Relaxed structures from a DFT study of the gas-phase oxidative addition Ir(acac)(CO) + HI → IrH(acac)I(CO); acac: acetylacetonate

They can include metastable forms and fragments. Learned potentials proposed many of the starting structures.

A free molecule (6 C, 8 H, 1 I, 1 Ir and 3 O atoms, singlet), relaxed in ωB97X-D3(BJ):
19
pbc="F F F"
Ir 0.073 0.14 -2.102
C -2.631 -0.609 1.187
H -2.524 -0.649 2.278
H -3.353 0.176 0.913
H -3.038 -1.564 0.818
C -1.326 -0.334 0.488
O -1.414 -0.295 -0.788
C -0.153 -0.155 1.234
H -0.237 -0.211 2.319
C 1.129 0.037 0.696
C 2.32 0.138 1.615
H 2.818 1.106 1.451
H 3.043 -0.65 1.354
H 2.041 0.044 2.672
O 1.417 0.13 -0.544
C 1.386 0.445 -3.367
O 2.195 0.641 -4.147
H -0.083 1.658 -2.076
I -1.665 -0.048 -4.001

The reactants' complex (6 C, 8 H, 1 I, 1 Ir and 3 O atoms, singlet), relaxed in ωB97X-D3(BJ):
19
pbc="F F F"
Ir 0.235 0.21 -1.983
C 2.402 0.005 1.727
H 3.125 -0.764 1.414
H 2.903 0.981 1.64
H 2.115 -0.167 2.773
C 1.217 -0.024 0.794
O 1.519 0.17 -0.429
C -0.069 -0.252 1.311
H -0.155 -0.403 2.387
C -1.25 -0.302 0.556
C -2.569 -0.556 1.242
H -3.028 -1.46 0.813
H -3.249 0.285 1.035
H -2.461 -0.681 2.327
O -1.329 -0.147 -0.708
C 1.593 0.529 -3.155
O 2.442 0.732 -3.907
I -1.486 0.149 -3.86
H -1.956 1.698 -3.975
